Relaxed point defects in SbN9 (P-1)

Each is one defect in a periodic cell, named by the atoms that it adds and removes. Nearby atoms may have rearranged, and its site needn't be the most stable one. Unless it was free, the lattice is the bulk crystal's, which may come from another functional.

V in place of one Sb atom (N72Sb7V, charge +1, atomic moments summing to 0.9 μB), loosely relaxed in r2SCAN+rVV10:
80
Lattice="4.5097 6.3147 -6.339 3.0279 -7.3066 -6.3977 -8.565 6.342 -6.2324" pbc="T T T"
N 0.846 3.072 -16.305
N -2.39 3.595 -15.806
N -0.244 6.236 -15.114
N 2.328 1.102 -14.726
Sb 0.097 2.843 -14.207
N 1.876 1.721 -13.764
N -3.367 5.538 -13.309
N -3.558 4.54 -12.858
N -0.55 8.288 -12.692
N -2.08 2.248 -12.649
N 5.327 1.303 -12.516
N 0.039 7.265 -12.341
N 5.953 0.328 -12.107
N 0.554 6.304 -11.999
N 0.052 0.167 -11.882
N 6.477 -0.595 -11.685
V -3.846 2.641 -11.728
N 1.075 3.171 -11.725
N -1.868 2.804 -11.618
Sb -2.857 8.904 -11.622
Sb 2.975 2.172 -11.485
N -4.709 10.034 -11.492
N 0.525 -0.548 -11.175
N -5.485 6.627 -11.248
N -2.571 -1.295 -10.773
N 3.558 -1.082 -10.845
N -4.24 1.076 -10.763
N 0.617 3.702 -10.72
N 3.228 -2.132 -10.515
N -5.071 10.47 -10.418
N -3.112 -2.206 -10.349
N 3.719 4.798 -10.289
N -2.568 5.761 -10.253
N 2.882 -3.227 -10.1
N -3.097 4.766 -10.006
N 3.373 3.695 -9.897
N -3.646 3.694 -9.78
N 0.185 4.204 -9.788
N -4.49 0.538 -9.72
N -6.687 4.153 -9.683
N -0.494 -2.958 -9.516
N -1.266 1.299 -9.297
N 5.358 1.269 -9.304
N -0.286 7.846 -9.235
N 1.901 1.702 -8.913
N -3.614 8.435 -8.861
N 1.61 0.604 -8.467
N 4.888 1.71 -8.358
N -1.799 1.756 -8.393
N 2.04 6.304 -8.309
N -4.15 7.485 -8.318
N 4.257 -5.002 -8.229
N 1.326 -0.442 -8.082
N -4.67 6.56 -7.881
N -1.932 -1.154 -7.559
Sb 1.733 -3.619 -7.487
Sb 2.433 3.267 -7.504
N -1.544 5.441 -7.484
N -2.298 2.181 -7.357
N 4.383 2.163 -7.335
Sb -3.89 3.564 -7.251
N 3.749 -4.475 -7.246
N -0.756 4.706 -7.074
N -1.274 -1.906 -6.994
N -7.305 4.979 -6.964
N 0.04 3.895 -6.643
N -6.552 4.116 -6.529
N -0.558 -2.721 -6.43
N 1.634 1.912 -5.954
N 2.824 -2.911 -5.494
N 2.381 1.067 -5.48
N -2.701 3.609 -5.213
Sb -0.71 2.525 -5.069
N 2.318 -2.532 -4.45
N -0.436 -0.492 -4.326
N -3.147 3.998 -4.143
N 1.67 1.807 -2.761
N -1.532 2.044 -2.689
N -2.005 0.98 -2.324
N 0.587 -0.555 -1.186

V in place of one Sb atom (N72Sb7V, charge +3, atomic moments summing to 0.9 μB), loosely relaxed in r2SCAN+rVV10:
80
Lattice="4.5097 6.3147 -6.339 3.0279 -7.3066 -6.3977 -8.565 6.342 -6.2324" pbc="T T T"
N 0.889 3.08 -16.248
N -2.506 3.509 -15.866
N -0.392 5.957 -15.129
Sb 0.22 2.873 -14.191
N 1.891 1.653 -13.731
N -3.888 4.093 -13.393
N 5.227 1.262 -12.409
N -1.142 5.137 -12.41
N -2.325 1.671 -12.278
N -1.903 5.94 -12.293
N -0.186 8.199 -12.223
N 5.85 0.261 -12.063
N -1.332 1.037 -11.99
V -4.038 2.328 -11.886
N -0.369 0.442 -11.791
N 0.618 7.345 -11.847
N 6.386 -0.676 -11.687
N 1.072 3.13 -11.627
N 1.314 6.514 -11.483
Sb -2.854 8.786 -11.45
N -4.607 9.997 -11.486
Sb 2.928 2.122 -11.286
N -5.5 6.581 -11.27
N -2.7 -1.257 -10.839
N -0.041 -2.991 -10.602
N 3.393 -1.03 -10.614
N 0.52 3.602 -10.644
N -6.078 3.733 -10.534
N -3.245 3.799 -10.536
N -4.406 1.253 -10.431
N -5.073 10.407 -10.435
N -3.153 -2.18 -10.345
N 3.148 -2.116 -10.337
N 2.891 -3.264 -9.992
N 3.491 3.661 -9.831
N -2.931 4.603 -9.834
N -0.021 4.049 -9.735
N -0.367 -2.648 -9.56
N -4.658 0.412 -9.617
N -6.413 4.079 -9.494
N -1.497 1.143 -9.225
N 5.505 1.19 -9.182
N -0.368 7.754 -9.227
N 1.987 1.725 -8.9
N -3.602 8.46 -8.878
N 2.349 7.238 -8.617
N 1.605 0.636 -8.484
N -4.075 7.448 -8.388
N -1.817 1.719 -8.288
N 1.994 6.19 -8.313
N -0.728 8.338 -8.313
N 4.095 -5.237 -8.177
N 5.007 1.602 -8.237
N 1.243 -0.39 -8.121
N -4.548 6.483 -7.981
N 4.417 -1.306 -7.688
N -2.306 -1.533 -7.583
Sb 1.482 -3.752 -7.546
Sb 2.601 3.258 -7.487
N -1.249 5.686 -7.352
N -2.103 2.313 -7.258
N -7.734 5.62 -7.282
N 3.506 -4.836 -7.167
N 4.467 2.043 -7.224
N -1.479 -2.108 -7.014
Sb -3.896 3.487 -6.965
N -0.534 4.88 -6.965
N -7.068 4.798 -6.849
N 0.234 4.01 -6.564
N -0.654 -2.77 -6.424
N -6.359 3.898 -6.398
N 1.661 1.941 -5.91
N 2.365 1.047 -5.452
N 2.867 -2.958 -5.406
N -2.629 3.926 -5.279
Sb -0.525 2.587 -5.173
N -0.2 -0.552 -4.228
N -0.606 -1.566 -3.885
N 1.559 1.664 -2.724
N -1.808 2.035 -2.649

Mo in place of one Sb atom (MoN72Sb7, charge +1, atomic moments summing to 1.8 μB), loosely relaxed in r2SCAN+rVV10:
80
Lattice="4.5097 6.3147 -6.339 3.0279 -7.3066 -6.3977 -8.565 6.342 -6.2324" pbc="T T T"
N 1.238 4.084 -16.61
N 0.685 3.069 -16.2
N -2.664 3.646 -16.026
N -0.4 6.13 -14.942
N 2.072 1.132 -14.559
Sb -0.285 2.776 -13.905
N 1.506 1.587 -13.568
N -3.598 4.644 -13.574
N -4.725 1.656 -13.433
N -2.842 3.818 -13.093
N -1.52 1.564 -12.366
N 5.433 1.35 -12.345
N -0.405 8.133 -12.32
N 6.088 0.375 -11.993
N -0.83 0.657 -11.896
N 0.315 7.229 -11.896
Mo -3.537 2.407 -11.763
N 6.659 -0.547 -11.63
N 1.017 3.2 -11.62
N -5.412 3.382 -11.646
N -4.709 10.032 -11.575
N -0.129 -0.159 -11.506
N 0.959 6.381 -11.483
Sb 2.885 2.12 -11.449
Sb -2.89 8.88 -11.385
N 3.423 -1.008 -10.882
N -2.727 -1.312 -10.687
N -5.844 3.729 -10.559
N 0.58 3.69 -10.587
N -2.251 5.939 -10.558
N -5.208 10.496 -10.562
N 3.128 -2.05 -10.505
N -4.097 1.122 -10.388
N -2.558 4.832 -10.447
N -2.843 3.667 -10.292
N 2.828 -3.153 -10.067
N 3.471 3.638 -9.937
N -0.459 -2.727 -9.587
N 0.165 4.155 -9.626
N -4.524 0.472 -9.476
N -6.237 4.072 -9.536
N -1.191 1.327 -9.191
N 5.562 1.314 -9.243
N -0.395 8.015 -9.065
N 2.013 1.65 -8.979
N -3.885 8.479 -8.88
N 1.587 0.578 -8.57
N 2.484 7.363 -8.539
N -4.248 7.403 -8.429
N 4.265 -5.145 -8.259
N -1.72 1.714 -8.254
N 5.013 1.718 -8.324
N 1.173 -0.43 -8.214
N 2.074 6.335 -8.231
N -4.615 6.388 -8.038
N 4.259 -0.936 -7.828
Sb 2.568 3.209 -7.561
N -2.021 -1.19 -7.518
N -1.525 5.514 -7.491
Sb 1.804 -3.624 -7.384
N -7.741 5.636 -7.393
N 4.447 2.138 -7.32
N -2.226 2.086 -7.202
Sb -3.954 3.357 -7.056
N -1.364 -1.994 -7.03
N -0.771 4.77 -7.045
N -7.087 4.839 -6.894
N 0.035 3.965 -6.607
N -0.656 -2.866 -6.541
N -6.39 3.967 -6.385
N 1.607 1.899 -6.018
N 2.341 1.044 -5.532
N -2.741 3.72 -5.267
N 3.049 0.267 -5.075
Sb -0.64 2.597 -5.102
N -0.204 -0.584 -4.336
N -3.172 4.18 -4.21
N -0.617 -1.595 -3.985
N 1.579 1.736 -2.865
N -1.608 2.142 -2.555

Mo in place of one Sb atom (MoN72Sb7, charge -1, atomic moments summing to 1.7 μB), loosely relaxed in r2SCAN+rVV10:
80
Lattice="4.5097 6.3147 -6.339 3.0279 -7.3066 -6.3977 -8.565 6.342 -6.2324" pbc="T T T"
N 0.661 3.785 -16.5
N -2.642 3.664 -15.974
N 2.053 1.297 -14.792
N -0.226 6.803 -14.725
N -0.759 5.875 -14.31
N 1.675 1.672 -13.699
Sb -0.352 2.579 -13.58
N -4.084 4.377 -13.464
N -3.358 3.609 -13.008
N -2.601 2.769 -12.549
N -0.848 0.901 -12.378
N 5.406 1.512 -12.38
N -0.324 8.322 -12.382
N 6.002 0.521 -11.977
N 0.346 7.43 -11.887
N 0.046 0.275 -11.844
N 6.585 -0.392 -11.603
Sb 3.105 2.143 -11.634
N 1.071 3.157 -11.636
N -4.763 10.168 -11.61
Sb -2.791 9.29 -11.486
N 0.976 6.596 -11.406
N 0.843 -0.34 -11.289
N -5.01 2.483 -11.165
N -3.401 -0.338 -10.925
N -2.467 5.827 -10.907
N -3.631 -1.422 -10.554
Mo -3.11 1.798 -10.624
N 0.671 3.654 -10.598
N -5.231 10.581 -10.558
N 3.612 -0.984 -10.468
N -5.712 3.13 -10.423
N -2.702 4.814 -10.406
N 3.14 -1.987 -10.159
N 3.596 3.63 -10.081
N 2.655 -3.073 -9.89
N -0.729 -2.535 -9.948
N -2.92 3.763 -9.844
N -6.408 3.742 -9.732
N 0.305 4.123 -9.614
N -1.643 1.559 -9.418
N -0.622 8.242 -9.426
N 5.44 0.974 -9.039
N 2.152 1.612 -9.025
N -3.828 8.614 -8.931
N -4.194 1.502 -8.793
N -4.145 7.457 -8.7
N 1.667 0.566 -8.626
N -4.468 6.373 -8.493
N 2.134 7.55 -8.537
N 1.201 -0.427 -8.286
N -1.194 1.75 -8.287
N 4.984 1.553 -8.164
N 1.85 6.506 -8.15
Sb 1.901 -3.594 -7.733
N 3.455 -5.01 -7.579
N -2.2 -1.129 -7.619
Sb 2.566 3.194 -7.581
Sb -3.774 3.306 -7.465
N -1.194 5.754 -7.535
N -1.866 2.348 -7.295
N -1.5 -1.914 -7.157
N 4.491 2.169 -7.222
N -7.33 4.969 -7.209
N -0.503 5.009 -7.003
N -0.714 -2.736 -6.713
N -6.507 4.294 -6.61
N 0.239 4.209 -6.451
N 1.606 1.883 -6.164
N 2.228 0.905 -5.762
N 2.787 -0.009 -5.354
Sb -0.812 2.634 -5.399
N -2.635 3.859 -5.422
N -0.319 -0.528 -4.525
N -3.2 4.316 -4.441
N -0.611 -1.573 -4.152
N 1.647 1.758 -3.134
N -2.106 2.334 -2.655
N 1.035 2.043 -2.203
N 0.472 -0.749 -1.565

Mo in place of one Sb atom (MoN72Sb7, charge -3), loosely relaxed in r2SCAN+rVV10:
80
Lattice="4.5097 6.3147 -6.339 3.0279 -7.3066 -6.3977 -8.565 6.342 -6.2324" pbc="T T T"
N 0.628 3.427 -16.495
N -2.613 3.805 -16.264
N 2.032 1.261 -14.764
Sb -0.053 3.28 -14.518
N -0.52 6.909 -14.345
N 1.794 4.926 -14.036
N -1.161 6.065 -13.889
N 1.569 1.903 -13.837
N -3.889 3.887 -13.321
N -2.812 3.472 -13.208
N 5.408 1.604 -12.476
N 5.961 0.557 -12.187
N 6.496 -0.424 -11.914
N -1.619 1.15 -11.832
N -4.754 10.04 -11.781
N -0.547 0.616 -11.687
N 0.433 7.476 -11.704
N 0.505 0.136 -11.595
Sb 2.879 2.216 -11.583
N 1.004 3.293 -11.617
N -5.404 6.642 -11.366
N 1.04 6.553 -11.378
Sb -2.718 9.105 -11.433
N -4.694 1.988 -11.124
N -5.245 10.595 -10.813
N -0.041 -2.861 -10.736
N -3.232 -1.824 -10.744
N 3.48 -0.832 -10.678
N -2.476 5.444 -10.675
N -5.373 2.854 -10.642
N 0.612 3.71 -10.546
N -3.334 -0.649 -10.384
N 3.121 -1.855 -10.285
Mo -2.983 1.148 -10.259
N -6.057 3.678 -10.187
N -2.615 4.399 -10.207
N 3.61 3.671 -10.116
N 2.769 -2.958 -9.926
N -0.623 -2.443 -9.839
N -2.71 3.318 -9.668
N 0.227 4.103 -9.536
N 5.429 1.109 -9.41
N -0.605 7.971 -9.266
N 2.066 1.686 -9.222
N -3.785 8.763 -9.111
N 1.626 0.607 -8.864
N -1.711 1.009 -8.906
N 2.262 7.492 -8.779
N -4.101 7.724 -8.558
N 1.201 -0.402 -8.521
N -4.37 1.48 -8.503
N 4.914 1.568 -8.493
N 2.023 6.454 -8.326
N -4.425 6.727 -8.091
N -1.175 1.438 -7.886
Sb 1.873 -3.417 -7.823
N 3.347 -4.925 -7.692
Sb 2.598 3.196 -7.613
N 4.412 2.035 -7.485
N -1.161 5.727 -7.46
Sb -3.63 3.268 -7.369
N -7.178 4.764 -7.256
N 3.56 -2.01 -7.185
N -1.817 -1.929 -7.189
N -1.888 2.202 -6.987
N -0.431 4.986 -6.97
N -0.919 -2.525 -6.675
N -6.453 3.952 -6.713
N 0.317 4.175 -6.452
N 1.696 1.765 -6.287
N 2.463 1.005 -5.707
N -4.692 2.148 -5.723
Sb -0.767 2.658 -5.258
N -2.485 4.023 -5.318
N -0.17 -0.513 -4.505
N -0.529 -1.55 -4.167
N 1.726 1.937 -3.136
N -2.029 2.267 -2.919
N 1.03 2.181 -2.249
N 0.73 -0.815 -1.579

Mo in place of one Sb atom (MoN72Sb7, charge -2, atomic moments summing to 0.9 μB), loosely relaxed in r2SCAN+rVV10:
80
Lattice="4.5097 6.3147 -6.339 3.0279 -7.3066 -6.3977 -8.565 6.342 -6.2324" pbc="T T T"
N 0.604 3.432 -16.482
N -2.617 3.82 -16.263
N 2.036 1.26 -14.794
Sb -0.058 3.232 -14.423
N -0.522 6.893 -14.339
N 1.774 4.899 -14.049
N 1.577 1.91 -13.867
N -1.163 6.046 -13.896
N -3.907 3.888 -13.328
N -2.83 3.472 -13.226
N 5.42 1.63 -12.468
N 5.966 0.578 -12.182
N 6.497 -0.406 -11.911
N -1.624 1.18 -11.79
N -4.721 10.055 -11.764
N -0.556 0.63 -11.668
N 0.469 7.452 -11.709
N 0.493 0.14 -11.601
Sb 2.912 2.222 -11.569
N 1.016 3.282 -11.633
Sb -2.765 9.068 -11.462
N 1.061 6.519 -11.389
N -5.413 6.645 -11.372
N -4.658 1.989 -11.105
N -0.063 -2.849 -10.782
N -3.439 -1.809 -10.757
N -5.212 10.606 -10.79
N 3.491 -0.823 -10.695
N -2.469 5.408 -10.688
N -5.358 2.852 -10.634
N 0.613 3.696 -10.564
N -3.419 -0.641 -10.394
N 3.128 -1.848 -10.312
Mo -2.993 1.178 -10.237
N -6.055 3.669 -10.201
N -2.6 4.363 -10.219
N 3.628 3.682 -10.113
N 2.771 -2.951 -9.953
N -0.669 -2.426 -9.904
N -2.691 3.286 -9.668
N 0.227 4.081 -9.552
N 5.438 1.119 -9.385
N -0.574 7.94 -9.26
N 2.09 1.699 -9.223
N -3.784 8.753 -9.096
N 1.637 0.621 -8.87
N -1.718 0.984 -8.869
N -4.113 7.71 -8.555
N 1.201 -0.386 -8.537
N -4.369 1.474 -8.482
N 4.93 1.581 -8.466
N 2.057 6.455 -8.356
N -4.444 6.712 -8.094
Sb 1.862 -3.407 -7.835
N -1.242 1.38 -7.806
N 3.341 -4.913 -7.687
Sb 2.595 3.202 -7.623
N 4.427 2.056 -7.461
N -1.15 5.736 -7.472
Sb -3.671 3.282 -7.336
N 3.539 -2.009 -7.178
N -1.824 -1.935 -7.201
N -7.137 4.761 -7.246
N -1.88 2.207 -6.98
N -0.432 4.983 -6.984
N -0.917 -2.511 -6.684
N -6.428 3.94 -6.686
N 0.315 4.164 -6.473
N 1.698 1.786 -6.285
N 2.46 1.016 -5.71
N -4.662 2.131 -5.711
N -2.478 4.023 -5.342
Sb -0.718 2.684 -5.207
N -0.163 -0.498 -4.504
N -0.517 -1.536 -4.167
N 1.714 1.953 -3.138
N -2.013 2.274 -2.949
N -2.222 1.178 -2.471
N 1.023 2.193 -2.245
N 0.788 -0.811 -1.577

Mo in place of one Sb atom (MoN72Sb7, atomic moments summing to 0.9 μB), loosely relaxed in r2SCAN+rVV10:
80
Lattice="4.5097 6.3147 -6.339 3.0279 -7.3066 -6.3977 -8.565 6.342 -6.2324" pbc="T T T"
N 0.639 3.897 -16.53
N -2.616 3.672 -15.96
N 2.048 1.297 -14.796
N -0.23 6.814 -14.727
N -0.759 5.884 -14.317
N 1.667 1.678 -13.704
Sb -0.342 2.549 -13.585
N -4.091 4.379 -13.439
N -3.38 3.607 -12.968
N -2.642 2.76 -12.49
N -0.851 0.892 -12.369
N 5.421 1.516 -12.399
N -0.316 8.315 -12.378
N 6.02 0.524 -11.997
N 0.356 7.418 -11.885
N 0.046 0.268 -11.836
N 6.596 -0.388 -11.612
Sb 3.101 2.157 -11.63
N 1.072 3.155 -11.64
Sb -2.83 9.24 -11.557
N -4.754 10.176 -11.605
N 0.97 6.576 -11.402
N 0.848 -0.345 -11.287
N -4.993 2.472 -11.142
N -3.405 -0.232 -10.949
N -2.446 5.83 -10.915
N -3.646 -1.321 -10.563
Mo -3.133 1.825 -10.596
N 0.661 3.638 -10.601
N 3.628 -1.005 -10.497
N -5.207 10.587 -10.544
N -5.717 3.124 -10.419
N -2.689 4.82 -10.415
N 3.155 -2.014 -10.217
N 3.595 3.633 -10.072
N 2.666 -3.102 -9.951
N -0.734 -2.547 -9.971
N -6.427 3.745 -9.762
N -2.933 3.776 -9.847
N 0.281 4.096 -9.617
N -1.676 1.571 -9.431
N -0.617 8.238 -9.424
N 5.435 0.972 -9.02
N 2.155 1.614 -9.007
N -3.83 8.591 -8.926
N -4.203 1.525 -8.778
N -4.149 7.434 -8.698
N 1.664 0.567 -8.612
N 2.149 7.519 -8.576
N -4.475 6.35 -8.5
N 1.195 -0.427 -8.281
N -1.228 1.753 -8.277
N 1.863 6.479 -8.183
N 4.997 1.543 -8.132
Sb 1.853 -3.614 -7.746
N 3.448 -4.988 -7.568
N -2.187 -1.117 -7.623
Sb 2.54 3.199 -7.572
N -1.181 5.746 -7.531
Sb -3.793 3.328 -7.416
N -1.846 2.344 -7.312
N -1.494 -1.906 -7.159
N 4.499 2.157 -7.187
N -7.305 4.965 -7.216
N -0.498 4.987 -7.012
N -0.715 -2.734 -6.713
N -6.494 4.259 -6.628
N 0.245 4.172 -6.479
N 1.604 1.89 -6.135
N 2.227 0.91 -5.737
N -2.627 3.834 -5.435
N 2.786 -0.004 -5.333
Sb -0.751 2.653 -5.311
N -0.328 -0.522 -4.515
N -3.204 4.303 -4.462
N -0.618 -1.568 -4.143
N 1.643 1.769 -3.118
N -2.088 2.303 -2.698
N 1.033 2.058 -2.187
N 0.51 -0.727 -1.557

Mo in place of one Sb atom (MoN72Sb7, charge +2, atomic moments summing to 0.9 μB), loosely relaxed in r2SCAN+rVV10:
80
Lattice="4.5097 6.3147 -6.339 3.0279 -7.3066 -6.3977 -8.565 6.342 -6.2324" pbc="T T T"
N 1.219 4.073 -16.535
N 0.655 3.049 -16.153
N -2.637 3.644 -15.998
N -0.378 6.187 -15.012
N 2.115 1.102 -14.609
Sb -0.203 2.747 -14.057
N 1.546 1.578 -13.627
N -3.676 4.725 -13.577
N -4.716 1.678 -13.412
N -2.954 3.887 -13.073
N -1.71 1.52 -12.359
N 5.463 1.365 -12.319
N -0.424 8.123 -12.326
N 6.117 0.383 -11.979
N -0.968 0.666 -11.872
N 0.293 7.21 -11.91
Mo -3.508 2.463 -11.78
N 6.685 -0.541 -11.617
N 1.023 3.147 -11.63
N -5.358 3.407 -11.612
N -4.726 10.044 -11.574
N -0.215 -0.12 -11.518
N 0.933 6.354 -11.508
Sb -2.94 8.872 -11.466
Sb 2.9 2.097 -11.433
N 3.425 -1.025 -10.861
N -2.74 -1.336 -10.624
N 0.588 3.648 -10.602
N 3.125 -2.067 -10.486
N -4.055 1.15 -10.468
N -5.795 3.748 -10.524
N -2.518 4.848 -10.462
N -2.216 5.954 -10.543
N -5.201 10.497 -10.546
N -2.795 3.673 -10.339
N 2.82 -3.171 -10.052
N 3.468 3.622 -9.934
N -0.44 -2.72 -9.567
N 0.172 4.122 -9.645
N -4.497 0.512 -9.549
N -6.216 4.089 -9.513
N -1.202 1.318 -9.166
N 5.607 1.364 -9.22
N -0.353 7.973 -9.109
N 2.025 1.64 -8.983
N -3.873 8.432 -8.906
N 1.586 0.572 -8.575
N 2.463 7.351 -8.512
N -4.238 7.369 -8.429
N 5.049 1.762 -8.305
N 4.28 -5.13 -8.234
N 1.167 -0.435 -8.222
N -1.721 1.708 -8.225
N 2.061 6.321 -8.208
N -4.608 6.356 -8.037
N 4.212 -0.845 -7.854
Sb 2.529 3.21 -7.581
N -2.052 -1.242 -7.51
N -1.516 5.495 -7.504
Sb 1.747 -3.64 -7.431
N -7.719 5.664 -7.372
N 4.462 2.179 -7.31
N -2.216 2.083 -7.169
N -0.759 4.758 -7.052
N -1.367 -2.03 -7.033
Sb -3.948 3.348 -7.028
N -7.077 4.863 -6.867
N 0.049 3.959 -6.605
N -0.642 -2.89 -6.547
N -6.385 3.988 -6.35
N 1.606 1.896 -6.023
N 2.349 1.051 -5.537
N -2.742 3.718 -5.25
N 3.068 0.283 -5.079
Sb -0.612 2.585 -5.106
N -0.208 -0.597 -4.33
N -3.165 4.184 -4.193
N -0.62 -1.61 -3.983
N 1.584 1.747 -2.841
N -1.634 2.131 -2.539
